Relaxed crystal structures

Ca16HfSi7O32 (Pm), relaxed in PBE0:
{"group": "Pm", "cell": {"a": 11.299, "b": 6.75, "c": 10.294, "beta": 90}, "sites": [["Hf", "1a", 0.4039, 0, 0.47], ["Ca", "2c", -0.0037, 0.252, -0.0012], ["Ca", "2c", 0.0026, 0.2493, 0.4994], ["Ca", "2c", 0.5027, 0.2535, 0.242], ["Ca", "2c", 0.5021, 0.2529, 0.7609], ["Ca", "1a", 0.2156, 0, 0.2348], ["Ca", "1a", 0.2187, 0, 0.7595], ["Ca", "1a", 0.7216, 0, 0.0056], ["Ca", "1a", 0.7244, 0, 0.5019], ["Ca", "1b", 0.7819, 0.5, 0.2574], ["Ca", "1b", 0.7819, 0.5, 0.7491], ["Ca", "1b", 0.2776, 0.5, 0.4918], ["Ca", "1b", 0.2787, 0.5, 1], ["Si", "1a", 0.4043, 0, 0.9686], ["Si", "1a", 0.907, 0, 0.2871], ["Si", "1a", 0.9033, 0, 0.786], ["Si", "1b", 0.6027, 0.5, 0.0352], ["Si", "1b", 0.592, 0.5, 0.5373], ["Si", "1b", 0.0914, 0.5, 0.2113], ["Si", "1b", 0.0971, 0.5, 0.7124], ["O", "1a", 0.0414, 0, 0.3512], ["O", "1a", 0.0361, 0, 0.8537], ["O", "1a", 0.5554, 0, 0.381], ["O", "1a", 0.5395, 0, 0.9075], ["O", "1b", 0.9573, 0.5, 0.1466], ["O", "1b", 0.9632, 0.5, 0.6467], ["O", "1b", 0.4665, 0.5, 0.094], ["O", "1b", 0.4582, 0.5, 0.6035], ["O", "1a", 0.4067, 0, 0.1262], ["O", "1a", 0.4064, 0, 0.6589], ["O", "1a", 0.9086, 0, 0.1288], ["O", "1a", 0.9086, 0, 0.6279], ["O", "1b", 0.5903, 0.5, 0.3789], ["O", "1b", 0.6019, 0.5, 0.8776], ["O", "1b", 0.0881, 0.5, 0.3694], ["O", "1b", 0.0925, 0.5, 0.8705], ["O", "2c", 0.1557, 0.3063, 0.1448], ["O", "2c", 0.1624, 0.3045, 0.6485], ["O", "2c", 0.6663, 0.3064, 0.1015], ["O", "2c", 0.6572, 0.3045, 0.6011], ["O", "2c", 0.8425, 0.1943, 0.3526], ["O", "2c", 0.8373, 0.1943, 0.8495], ["O", "2c", 0.3317, 0.2192, 0.3798], ["O", "2c", 0.3384, 0.1954, 0.9071]]}

Ca16CeSi7O32 (Pm), relaxed in PBE0:
{"group": "Pm", "cell": {"a": 11.294, "b": 6.744, "c": 10.374, "beta": 89.77}, "sites": [["Ce", "1a", 0.3951, 0, 0.4801], ["Ca", "2c", -0.0054, 0.2531, -0.0022], ["Ca", "2c", 0.0026, 0.2488, 0.4989], ["Ca", "2c", 0.5029, 0.2527, 0.2418], ["Ca", "2c", 0.5054, 0.2554, 0.7676], ["Ca", "1a", 0.2147, 0, 0.2285], ["Ca", "1a", 0.2183, 0, 0.7682], ["Ca", "1a", 0.7225, 0, 0.0083], ["Ca", "1a", 0.723, 0, 0.4989], ["Ca", "1b", 0.7818, 0.5, 0.259], ["Ca", "1b", 0.7832, 0.5, 0.7475], ["Ca", "1b", 0.2758, 0.5, 0.485], ["Ca", "1b", 0.2791, 0.5, 0.003], ["Si", "1a", 0.4052, 0, 0.9711], ["Si", "1a", 0.9083, 0, 0.2874], ["Si", "1a", 0.9021, 0, 0.7855], ["Si", "1b", 0.6055, 0.5, 0.037], ["Si", "1b", 0.5901, 0.5, 0.5384], ["Si", "1b", 0.0886, 0.5, 0.2095], ["Si", "1b", 0.1001, 0.5, 0.7103], ["O", "1a", 0.0426, 0, 0.3513], ["O", "1a", 0.0346, 0, 0.854], ["O", "1a", 0.5564, 0, 0.3771], ["O", "1a", 0.541, 0, 0.9117], ["O", "1b", 0.9547, 0.5, 0.1449], ["O", "1b", 0.9657, 0.5, 0.6458], ["O", "1b", 0.4685, 0.5, 0.0931], ["O", "1b", 0.4557, 0.5, 0.6041], ["O", "1a", 0.4071, 0, 0.127], ["O", "1a", 0.4091, 0, 0.6763], ["O", "1a", 0.91, 0, 0.1301], ["O", "1a", 0.9083, 0, 0.6286], ["O", "1b", 0.5896, 0.5, 0.3812], ["O", "1b", 0.6064, 0.5, 0.8802], ["O", "1b", 0.0848, 0.5, 0.3666], ["O", "1b", 0.0945, 0.5, 0.8673], ["O", "2c", 0.1526, 0.3064, 0.1423], ["O", "2c", 0.165, 0.3032, 0.646], ["O", "2c", 0.6686, 0.3063, 0.1029], ["O", "2c", 0.6552, 0.3042, 0.6022], ["O", "2c", 0.8437, 0.1944, 0.353], ["O", "2c", 0.8364, 0.1947, 0.8489], ["O", "2c", 0.3282, 0.2274, 0.369], ["O", "2c", 0.3388, 0.1959, 0.9112]]}

Ca16PbSi7O32 (Pm), relaxed in PBE0:
{"group": "Pm", "cell": {"a": 11.318, "b": 6.756, "c": 10.298, "beta": 89.9}, "sites": [["Pb", "1a", 0.4031, 0, 0.4723], ["Ca", "2c", -0.0045, 0.2523, -0.0008], ["Ca", "2c", 0.0034, 0.2493, 0.4988], ["Ca", "2c", 0.5019, 0.2532, 0.2425], ["Ca", "2c", 0.5049, 0.2554, 0.7627], ["Ca", "1a", 0.2156, 0, 0.2335], ["Ca", "1a", 0.2169, 0, 0.7607], ["Ca", "1a", 0.7216, 0, 0.007], ["Ca", "1a", 0.7253, 0, 0.502], ["Ca", "1b", 0.7817, 0.5, 0.2582], ["Ca", "1b", 0.7831, 0.5, 0.7487], ["Ca", "1b", 0.2776, 0.5, 0.4925], ["Ca", "1b", 0.2787, 0.5, 0.0001], ["Si", "1a", 0.4047, 0, 0.9681], ["Si", "1a", 0.9074, 0, 0.2874], ["Si", "1a", 0.9031, 0, 0.7862], ["Si", "1b", 0.6035, 0.5, 0.036], ["Si", "1b", 0.5921, 0.5, 0.5377], ["Si", "1b", 0.091, 0.5, 0.2108], ["Si", "1b", 0.0973, 0.5, 0.7124], ["O", "1a", 0.0417, 0, 0.3508], ["O", "1a", 0.0356, 0, 0.8545], ["O", "1a", 0.5627, 0, 0.3746], ["O", "1a", 0.54, 0, 0.9071], ["O", "1b", 0.9568, 0.5, 0.1469], ["O", "1b", 0.9639, 0.5, 0.6463], ["O", "1b", 0.467, 0.5, 0.093], ["O", "1b", 0.4585, 0.5, 0.6046], ["O", "1a", 0.4067, 0, 0.1253], ["O", "1a", 0.4072, 0, 0.6652], ["O", "1a", 0.9084, 0, 0.1291], ["O", "1a", 0.9095, 0, 0.6283], ["O", "1b", 0.59, 0.5, 0.3796], ["O", "1b", 0.6039, 0.5, 0.8782], ["O", "1b", 0.088, 0.5, 0.3689], ["O", "1b", 0.0922, 0.5, 0.8704], ["O", "2c", 0.1549, 0.3066, 0.1436], ["O", "2c", 0.1627, 0.3044, 0.6487], ["O", "2c", 0.6667, 0.3065, 0.102], ["O", "2c", 0.6573, 0.3048, 0.6017], ["O", "2c", 0.8434, 0.1944, 0.3531], ["O", "2c", 0.8372, 0.1942, 0.8495], ["O", "2c", 0.3277, 0.2275, 0.3718], ["O", "2c", 0.3392, 0.1952, 0.9061]]}

TlCa15YSi7O32 (Pm), relaxed in PBE0:
{"group": "Pm", "cell": {"a": 11.296, "b": 6.724, "c": 10.334, "beta": 90.03}, "sites": [["Tl", "1a", 0.4063, 0, 0.4712], ["Y", "1a", 0.2201, 0, 0.7584], ["Ca", "2c", -0.0055, 0.2522, 0.0029], ["Ca", "2c", 0.0031, 0.2502, 0.4967], ["Ca", "2c", 0.4998, 0.2522, 0.2451], ["Ca", "2c", 0.505, 0.2541, 0.7575], ["Ca", "1a", 0.2199, 0, 0.2404], ["Ca", "1a", 0.7196, 0, 0.008], ["Ca", "1a", 0.7228, 0, 0.4966], ["Ca", "1b", 0.7791, 0.5, 0.257], ["Ca", "1b", 0.7838, 0.5, 0.7488], ["Ca", "1b", 0.283, 0.5, 0.4841], ["Ca", "1b", 0.2772, 0.5, 0.0054], ["Si", "1a", 0.4022, 0, 0.967], ["Si", "1a", 0.9078, 0, 0.2875], ["Si", "1a", 0.9057, 0, 0.7855], ["Si", "1b", 0.6024, 0.5, 0.0337], ["Si", "1b", 0.5942, 0.5, 0.5372], ["Si", "1b", 0.0903, 0.5, 0.2118], ["Si", "1b", 0.0986, 0.5, 0.7164], ["O", "1a", 0.0421, 0, 0.3515], ["O", "1a", 0.041, 0, 0.8529], ["O", "1a", 0.5695, 0, 0.3653], ["O", "1a", 0.5364, 0, 0.9054], ["O", "1b", 0.9554, 0.5, 0.1479], ["O", "1b", 0.9674, 0.5, 0.6465], ["O", "1b", 0.4657, 0.5, 0.0892], ["O", "1b", 0.4605, 0.5, 0.6039], ["O", "1a", 0.404, 0, 0.1219], ["O", "1a", 0.3985, 0, 0.6696], ["O", "1a", 0.9076, 0, 0.1296], ["O", "1a", 0.9147, 0, 0.6287], ["O", "1b", 0.5932, 0.5, 0.3802], ["O", "1b", 0.6028, 0.5, 0.8759], ["O", "1b", 0.0868, 0.5, 0.3694], ["O", "1b", 0.0919, 0.5, 0.8732], ["O", "2c", 0.1532, 0.3061, 0.1436], ["O", "2c", 0.1652, 0.2997, 0.657], ["O", "2c", 0.6665, 0.306, 0.0991], ["O", "2c", 0.6594, 0.3043, 0.6025], ["O", "2c", 0.8447, 0.1959, 0.353], ["O", "2c", 0.8409, 0.1944, 0.8494], ["O", "2c", 0.3276, 0.2348, 0.3652], ["O", "2c", 0.3312, 0.191, 0.9019]]}

TlCa15YSi7O32 (Pm), no spin, relaxed in PBE0:
{"group": "Pm", "cell": {"a": 11.299, "b": 6.73, "c": 10.319, "beta": 89.52}, "sites": [["Tl", "1a", 0.4007, 0, 0.475], ["Ca", "1a", 0.2207, 0, 0.7578], ["Ca", "2c", 0, 0.2534, -0.0003], ["Ca", "2c", 0.0037, 0.2489, 0.4982], ["Ca", "2c", 0.4983, 0.2523, 0.2502], ["Ca", "2c", 0.5023, 0.2553, 0.7574], ["Ca", "1a", 0.2215, 0, 0.2398], ["Y", "1a", 0.721, 0, 0.007], ["Ca", "1a", 0.7192, 0, 0.4987], ["Ca", "1b", 0.7825, 0.5, 0.2606], ["Ca", "1b", 0.7809, 0.5, 0.7471], ["Ca", "1b", 0.2799, 0.5, 0.4873], ["Ca", "1b", 0.2825, 0.5, 0.0044], ["Si", "1a", 0.4069, 0, 0.9692], ["Si", "1a", 0.9044, 0, 0.2875], ["Si", "1a", 0.9023, 0, 0.7875], ["Si", "1b", 0.6045, 0.5, 0.0332], ["Si", "1b", 0.5952, 0.5, 0.5373], ["Si", "1b", 0.09, 0.5, 0.2105], ["Si", "1b", 0.097, 0.5, 0.7121], ["O", "1a", 0.0394, 0, 0.3462], ["O", "1a", 0.0341, 0, 0.8541], ["O", "1a", 0.5676, 0, 0.3668], ["O", "1a", 0.5458, 0, 0.9097], ["O", "1b", 0.9558, 0.5, 0.1452], ["O", "1b", 0.9626, 0.5, 0.6479], ["O", "1b", 0.4711, 0.5, 0.095], ["O", "1b", 0.4608, 0.5, 0.6027], ["O", "1a", 0.4106, 0, 0.125], ["O", "1a", 0.4086, 0, 0.6712], ["O", "1a", 0.8975, 0, 0.1278], ["O", "1a", 0.9067, 0, 0.6311], ["O", "1b", 0.5959, 0.5, 0.3798], ["O", "1b", 0.6038, 0.5, 0.8762], ["O", "1b", 0.0832, 0.5, 0.3678], ["O", "1b", 0.0913, 0.5, 0.8702], ["O", "2c", 0.1536, 0.306, 0.1424], ["O", "2c", 0.1612, 0.303, 0.6488], ["O", "2c", 0.6711, 0.3028, 0.0945], ["O", "2c", 0.6604, 0.3054, 0.6028], ["O", "2c", 0.8423, 0.1961, 0.353], ["O", "2c", 0.8321, 0.1891, 0.8569], ["O", "2c", 0.3256, 0.2343, 0.3655], ["O", "2c", 0.3426, 0.1963, 0.9078]]}

TlCa16Si7O31F (Pm), relaxed in PBE0:
{"group": "Pm", "cell": {"a": 11.343, "b": 6.762, "c": 10.291, "beta": 89.85}, "sites": [["Tl", "1a", 0.4017, 0, 0.4585], ["F", "1a", 0.4087, 0, 0.6699], ["Ca", "2c", -0.0057, 0.2527, -0.0005], ["Ca", "2c", 0.0048, 0.2492, 0.4977], ["Ca", "2c", 0.5017, 0.2539, 0.2433], ["Ca", "2c", 0.509, 0.2592, 0.7651], ["Ca", "1a", 0.2157, 0, 0.2333], ["Ca", "1a", 0.2124, 0, 0.7619], ["Ca", "1a", 0.7218, 0, 0.0089], ["Ca", "1a", 0.7249, 0, 0.4991], ["Ca", "1b", 0.7819, 0.5, 0.2591], ["Ca", "1b", 0.7853, 0.5, 0.7476], ["Ca", "1b", 0.2788, 0.5, 0.4905], ["Ca", "1b", 0.2784, 0.5, 0.0006], ["Si", "1a", 0.405, 0, 0.9659], ["Si", "1a", 0.9079, 0, 0.2872], ["Si", "1a", 0.9025, 0, 0.7857], ["Si", "1b", 0.6046, 0.5, 0.0363], ["Si", "1b", 0.592, 0.5, 0.5387], ["Si", "1b", 0.0904, 0.5, 0.2097], ["Si", "1b", 0.0984, 0.5, 0.7125], ["O", "1a", 0.0421, 0, 0.3498], ["O", "1a", 0.0347, 0, 0.8548], ["O", "1a", 0.5689, 0, 0.3683], ["O", "1a", 0.5405, 0, 0.9046], ["O", "1b", 0.956, 0.5, 0.1464], ["O", "1b", 0.9655, 0.5, 0.6457], ["O", "1b", 0.4679, 0.5, 0.0906], ["O", "1b", 0.4593, 0.5, 0.608], ["O", "1a", 0.4064, 0, 0.1228], ["O", "1a", 0.9078, 0, 0.1288], ["O", "1a", 0.9105, 0, 0.6279], ["O", "1b", 0.5905, 0.5, 0.3809], ["O", "1b", 0.6061, 0.5, 0.8779], ["O", "1b", 0.0865, 0.5, 0.3678], ["O", "1b", 0.0922, 0.5, 0.8705], ["O", "2c", 0.1535, 0.3068, 0.1415], ["O", "2c", 0.1637, 0.3036, 0.6498], ["O", "2c", 0.6674, 0.3066, 0.1017], ["O", "2c", 0.6569, 0.3048, 0.6033], ["O", "2c", 0.8446, 0.1947, 0.3532], ["O", "2c", 0.8367, 0.1941, 0.849], ["O", "2c", 0.3249, 0.2383, 0.3658], ["O", "2c", 0.3404, 0.1946, 0.9019]]}

Ca16Si7PoO32 (Pm), relaxed in PBE0:
{"group": "Pm", "cell": {"a": 10.335, "b": 6.789, "c": 11.197, "beta": 90.83}, "sites": [["Ca", "1a", 0, 0, 0], ["Ca", "1a", 0.227, 0, 0.5026], ["Ca", "1a", 0.4867, 0, 0.0031], ["Ca", "1a", 0.7376, 0, 0.5063], ["Ca", "1b", 0.2684, 0.5, 0.9325], ["Ca", "1b", 0.4779, 0.5, 0.4443], ["Ca", "1b", 0.7224, 0.5, 0.9447], ["Ca", "1b", 0.981, 0.5, 0.4363], ["Ca", "2c", 0.2395, 0.2481, 0.2223], ["Ca", "2c", 0.4908, 0.2466, 0.7162], ["Ca", "2c", 0.7232, 0.2457, 0.2322], ["Ca", "2c", 0.9889, 0.2511, 0.7222], ["Si", "1a", 0.2793, 0, 0.8098], ["Si", "1a", 0.447, 0, 0.326], ["Si", "1a", 0.7776, 0, 0.8227], ["Si", "1a", 0.9483, 0, 0.3162], ["Si", "1b", 0.1993, 0.5, 0.6266], ["Si", "1b", 0.5173, 0.5, 0.13], ["Si", "1b", 0.702, 0.5, 0.6248], ["Po", "1b", 0.0072, 0.5, 0.0833], ["O", "1a", 0.1059, 0, 0.3131], ["O", "1a", 0.1217, 0, 0.8043], ["O", "1a", 0.3439, 0, 0.6754], ["O", "1a", 0.3881, 0, 0.1882], ["O", "1a", 0.6042, 0, 0.3279], ["O", "1a", 0.6202, 0, 0.8162], ["O", "1a", 0.8419, 0, 0.688], ["O", "1a", 0.8814, 0, 0.1809], ["O", "1b", 0.0865, 0.5, 0.2496], ["O", "1b", 0.1368, 0.5, 0.7623], ["O", "1b", 0.3573, 0.5, 0.6315], ["O", "1b", 0.3604, 0.5, 0.1311], ["O", "1b", 0.5771, 0.5, 0.2665], ["O", "1b", 0.6353, 0.5, 0.7588], ["O", "1b", 0.8218, 0.5, 0.1525], ["O", "1b", 0.8594, 0.5, 0.6293], ["O", "2c", 0.126, 0.2656, 0.0463], ["O", "2c", 0.1337, 0.3078, 0.5601], ["O", "2c", 0.3472, 0.1925, 0.8744], ["O", "2c", 0.3815, 0.1934, 0.3893], ["O", "2c", 0.5782, 0.3065, 0.0625], ["O", "2c", 0.6376, 0.3065, 0.5588], ["O", "2c", 0.842, 0.1957, 0.8885], ["O", "2c", 0.8854, 0.192, 0.3842]]}

Ca16BiSi7O31F (Pm), relaxed in PBE0:
{"group": "Pm", "cell": {"a": 10.258, "b": 6.817, "c": 11.289, "beta": 90.71}, "sites": [["Ca", "1a", 0, 0, 0], ["Ca", "1a", 0.2256, 0, 0.4989], ["Ca", "1a", 0.4955, 0, -0.0011], ["Ca", "1a", 0.7427, 0, 0.5092], ["Ca", "1b", 0.2584, 0.5, 0.9318], ["Ca", "1b", 0.4749, 0.5, 0.442], ["Ca", "1b", 0.7278, 0.5, 0.9282], ["Ca", "1b", 0.9818, 0.5, 0.4315], ["Ca", "2c", 0.2439, 0.2495, 0.2145], ["Ca", "2c", 0.4882, 0.2466, 0.7124], ["Ca", "2c", 0.7207, 0.2406, 0.2438], ["Ca", "2c", 0.9915, 0.2507, 0.7201], ["Si", "1a", 0.2803, 0, 0.811], ["Si", "1a", 0.4473, 0, 0.3251], ["Si", "1a", 0.7783, 0, 0.8202], ["Si", "1a", 0.9519, 0, 0.3189], ["Si", "1b", 0.1997, 0.5, 0.6235], ["Si", "1b", 0.5273, 0.5, 0.1246], ["Si", "1b", 0.7014, 0.5, 0.6213], ["Bi", "1b", 0.0014, 0.5, 0.1021], ["O", "1a", 0.1101, 0, 0.3064], ["O", "1a", 0.1217, 0, 0.8078], ["O", "1a", 0.3412, 0, 0.6756], ["O", "1a", 0.3977, 0, 0.1853], ["O", "1a", 0.6058, 0, 0.3339], ["O", "1a", 0.6197, 0, 0.8128], ["O", "1a", 0.8442, 0, 0.6876], ["O", "1a", 0.8787, 0, 0.1858], ["O", "1b", 0.1065, 0.5, 0.2597], ["O", "1b", 0.1378, 0.5, 0.7585], ["O", "1b", 0.3589, 0.5, 0.6273], ["O", "1b", 0.3699, 0.5, 0.1169], ["O", "1b", 0.575, 0.5, 0.2635], ["O", "1b", 0.6318, 0.5, 0.7539], ["F", "1b", 0.8395, 0.5, 0.2614], ["O", "1b", 0.8593, 0.5, 0.6313], ["O", "2c", 0.119, 0.278, 0.0421], ["O", "2c", 0.135, 0.3067, 0.5594], ["O", "2c", 0.3498, 0.1916, 0.8746], ["O", "2c", 0.3809, 0.1933, 0.3854], ["O", "2c", 0.5986, 0.3088, 0.0633], ["O", "2c", 0.6375, 0.3071, 0.5557], ["O", "2c", 0.8414, 0.1956, 0.8856], ["O", "2c", 0.8905, 0.1862, 0.3904]]}

TlCa15ScSi7O32 (Pm), relaxed in PBE0:
{"group": "Pm", "cell": {"a": 11.195, "b": 6.7, "c": 10.332, "beta": 90.14}, "sites": [["Tl", "1a", 0.4014, 0, 0.4738], ["Sc", "1a", 0.223, 0, 0.7648], ["Ca", "2c", -0.0021, 0.2512, 0.0021], ["Ca", "2c", 0.006, 0.249, 0.4989], ["Ca", "2c", 0.4992, 0.2518, 0.2458], ["Ca", "2c", 0.4994, 0.2544, 0.7555], ["Ca", "1a", 0.2193, 0, 0.2399], ["Ca", "1a", 0.7203, 0, 0.005], ["Ca", "1a", 0.7235, 0, 0.4975], ["Ca", "1b", 0.7802, 0.5, 0.2566], ["Ca", "1b", 0.785, 0.5, 0.7495], ["Ca", "1b", 0.2821, 0.5, 0.4852], ["Ca", "1b", 0.2754, 0.5, 0.0045], ["Si", "1a", 0.398, 0, 0.9653], ["Si", "1a", 0.9083, 0, 0.2876], ["Si", "1a", 0.9108, 0, 0.7836], ["Si", "1b", 0.6011, 0.5, 0.0326], ["Si", "1b", 0.5942, 0.5, 0.5374], ["Si", "1b", 0.0911, 0.5, 0.2126], ["Si", "1b", 0.1024, 0.5, 0.7195], ["O", "1a", 0.0434, 0, 0.3523], ["O", "1a", 0.0497, 0, 0.8469], ["O", "1a", 0.5667, 0, 0.3689], ["O", "1a", 0.5327, 0, 0.9024], ["O", "1b", 0.9559, 0.5, 0.1467], ["O", "1b", 0.9705, 0.5, 0.6473], ["O", "1b", 0.4638, 0.5, 0.0891], ["O", "1b", 0.459, 0.5, 0.6028], ["O", "1a", 0.4025, 0, 0.1199], ["O", "1a", 0.3844, 0, 0.6721], ["O", "1a", 0.9088, 0, 0.1296], ["O", "1a", 0.9146, 0, 0.627], ["O", "1b", 0.5937, 0.5, 0.3804], ["O", "1b", 0.5995, 0.5, 0.8746], ["O", "1b", 0.0868, 0.5, 0.3701], ["O", "1b", 0.0924, 0.5, 0.8761], ["O", "2c", 0.1549, 0.3058, 0.1447], ["O", "2c", 0.1691, 0.2958, 0.663], ["O", "2c", 0.666, 0.3051, 0.0974], ["O", "2c", 0.6587, 0.3032, 0.6038], ["O", "2c", 0.8447, 0.1965, 0.3531], ["O", "2c", 0.8454, 0.1941, 0.849], ["O", "2c", 0.3264, 0.2358, 0.3652], ["O", "2c", 0.3236, 0.1879, 0.8988]]}

Ca16BiSi7O31F (Cm), relaxed in PBE0:
{"group": "Cm", "cell": {"a": 10.268, "b": 13.602, "c": 11.299, "beta": 90.67}, "sites": [["Bi", "2a", 0.0004, 0, 0.1042], ["F", "2a", 0.8415, 0, 0.2685], ["Ca", "4b", 0.998, 0.2541, 1.0001], ["Ca", "4b", 0.2335, 0.2457, 0.5044], ["Ca", "2a", 0.256, 0, 0.9333], ["Ca", "2a", 0.4766, 0, 0.4403], ["Ca", "2a", 0.729, 0, 0.9265], ["Ca", "2a", 0.9806, 0, 0.4339], ["Ca", "4b", 0.245, 0.125, 0.214], ["Ca", "4b", 0.4885, 0.1273, 0.7139], ["Ca", "4b", 0.7211, 0.1298, 0.2444], ["Ca", "4b", 0.99, 0.1242, 0.7194], ["Si", "4b", 0.2788, 0.2518, 0.8158], ["Si", "4b", 0.4498, 0.2518, 0.3216], ["Si", "2a", 0.2004, 0, 0.6253], ["Si", "2a", 0.5282, 0, 0.1245], ["Si", "2a", 0.7, 0, 0.6198], ["O", "4b", 0.1083, 0.244, 0.3197], ["O", "4b", 0.1203, 0.252, 0.8107], ["O", "4b", 0.3419, 0.2527, 0.6817], ["O", "4b", 0.3878, 0.2604, 0.1854], ["O", "2a", 0.1068, 0, 0.2611], ["O", "2a", 0.1376, 0, 0.7596], ["O", "2a", 0.3593, 0, 0.6283], ["O", "2a", 0.3708, 0, 0.1168], ["O", "2a", 0.5776, 0, 0.2623], ["O", "2a", 0.6315, 0, 0.753], ["O", "2a", 0.858, 0, 0.6296], ["O", "4b", 0.1175, 0.1117, 0.0431], ["O", "4b", 0.1361, 0.0966, 0.5609], ["O", "4b", 0.3485, 0.1554, 0.8778], ["O", "4b", 0.3883, 0.1502, 0.3766], ["O", "4b", 0.5987, 0.0958, 0.0629], ["O", "4b", 0.6352, 0.0968, 0.5548], ["O", "4b", 0.8418, 0.1506, 0.8824], ["O", "4b", 0.8841, 0.1605, 0.3982]]}

Ca16BiSi7O31F (P1), relaxed in PBE0:
{"group": "P1", "cell": {"a": 8.49, "b": 8.487, "c": 11.426, "alpha": 90.4, "beta": 89.36, "gamma": 106.23}, "sites": [["Bi", "1a", 0.013, 0.9172, 0.1565], ["F", "1a", 0.017, 0.2833, 0.0526], ["Ca", "1a", 0.7479, 0.2134, 0.002], ["Ca", "1a", 0.2513, 0.7317, 0.9954], ["Ca", "1a", 0.988, 0.4847, 0.5071], ["Ca", "1a", 0.478, 0.9807, 0.5019], ["Ca", "1a", 0.2442, 0.2438, 0.9422], ["Ca", "1a", 0.4868, 0.4857, 0.4427], ["Ca", "1a", 0.732, 0.7463, 0.9323], ["Ca", "1a", 0.9858, 0.9848, 0.4497], ["Ca", "1a", 0.1242, 0.3608, 0.2266], ["Ca", "1a", 0.374, 0.1269, 0.2227], ["Ca", "1a", 0.3593, 0.6137, 0.7152], ["Ca", "1a", 0.6137, 0.3656, 0.7221], ["Ca", "1a", 0.6045, 0.8667, 0.2132], ["Ca", "1a", 0.8497, 0.5616, 0.2312], ["Ca", "1a", 0.8593, 0.1156, 0.7173], ["Ca", "1a", 0.1086, 0.8648, 0.7268], ["Si", "1a", 0.0243, 0.525, 0.8175], ["Si", "1a", 0.5191, 0.0274, 0.8078], ["Si", "1a", 0.2009, 0.7003, 0.3177], ["Si", "1a", 0.705, 0.1931, 0.325], ["Si", "1a", 0.2011, 0.2015, 0.6289], ["Si", "1a", 0.531, 0.5261, 0.1243], ["Si", "1a", 0.7001, 0.702, 0.624], ["O", "1a", 0.8172, 0.9545, 0.0723], ["O", "1a", 0.1068, 0.1036, 0.2774], ["O", "1a", 0.2182, -0.0017, 0.0532], ["O", "1a", 0.1338, 0.1399, 0.7623], ["O", "1a", 0.3606, 0.361, 0.6276], ["O", "1a", 0.3721, 0.3669, 0.1293], ["O", "1a", 0.5943, 0.5941, 0.2577], ["O", "1a", 0.632, 0.6365, 0.756], ["O", "1a", 0.8593, 0.8616, 0.6294], ["O", "1a", 0.8706, 0.3461, 0.3297], ["O", "1a", 0.3555, 0.8646, 0.3112], ["O", "1a", 0.8661, 0.3643, 0.8134], ["O", "1a", 0.3613, 0.8658, 0.8069], ["O", "1a", 0.0851, 0.5929, 0.6838], ["O", "1a", 0.5849, 0.0947, 0.6754], ["O", "1a", 0.1374, 0.6332, 0.1848], ["O", "1a", 0.6428, 0.15, 0.1898], ["O", "1a", 0.0408, 0.2337, 0.5636], ["O", "1a", 0.2303, 0.037, 0.5656], ["O", "1a", 0.1919, 0.4968, 0.8744], ["O", "1a", 0.4908, 0.1878, 0.8767], ["O", "1a", 0.2387, 0.5441, 0.3839], ["O", "1a", 0.5467, 0.2324, 0.3903], ["O", "1a", 0.4926, 0.6821, 0.0581], ["O", "1a", 0.6946, 0.4959, 0.0622], ["O", "1a", 0.5398, 0.7332, 0.5586], ["O", "1a", 0.7341, 0.5413, 0.5586], ["O", "1a", 0.6797, 0.9907, 0.8661], ["O", "1a", 0.9929, 0.6859, 0.8858], ["O", "1a", 0.7295, 0.0243, 0.3802], ["O", "1a", 0.0362, 0.7281, 0.3823]]}
